Relaxed surfaces of GeHgZnS4 (I-4)

Miller indices refer to the conventional cell with roughly a = 5.4 Å, c = 10.4 Å. A slab's termination, or an adsorbate's site, needn't be the most stable one. Unless it was free, the lattice is the bulk crystal's, which may come from another functional.

A (112) slab (6 Ge, 6 Hg, 24 S and 6 Zn atoms), relaxed in r2SCAN+rVV10 with the first 14 atoms held:
42
Lattice="6.4443 0 0 0 7.7026 0 0 0 32.7104" pbc="T T F"
S 1.941 0.083 13.289
S 4.805 2.129 13.379
S 1.698 3.768 13.614
Hg 5.984 0 14.154
Ge 5.984 3.851 14.154
Zn 2.762 5.777 14.154
S 2.603 1.723 16.334
S 6.083 3.934 16.377
S 2.503 5.98 16.467
S 5.841 7.619 16.702
Ge 3.682 0 17.242
Zn 0.46 1.926 17.242
Hg 3.682 3.851 17.242
S 0.301 5.574 19.421
S 3.116 2.381 6.838
S 6.278 3.919 7.117
S 3.09 5.764 7.175
Ge 4.255 3.941 7.899
Hg 3.58 0.415 8.061
Zn 1.128 5.316 8.221
S 0.774 1.681 10.122
S 4.278 3.92 10.165
S 0.632 5.941 10.354
S 3.997 7.6 10.504
Zn 5.074 1.921 11.05
Hg 1.924 3.784 11.073
Ge 1.843 7.671 11.077
S 4.903 5.577 13.25
S 3.753 0.121 19.459
S 0.252 2.126 19.558
S 3.562 3.826 19.79
Ge 1.408 3.866 20.326
Zn 4.603 5.865 20.363
Hg 1.347 7.661 20.441
S 4.502 1.586 22.398
S 1.458 3.841 22.576
S 4.351 6.019 22.684
Zn 2.284 1.742 22.895
Hg 5.301 3.814 22.89
S 1.227 7.481 22.974
Ge 5.523 0.016 23.754
S 5.376 0.191 25.781
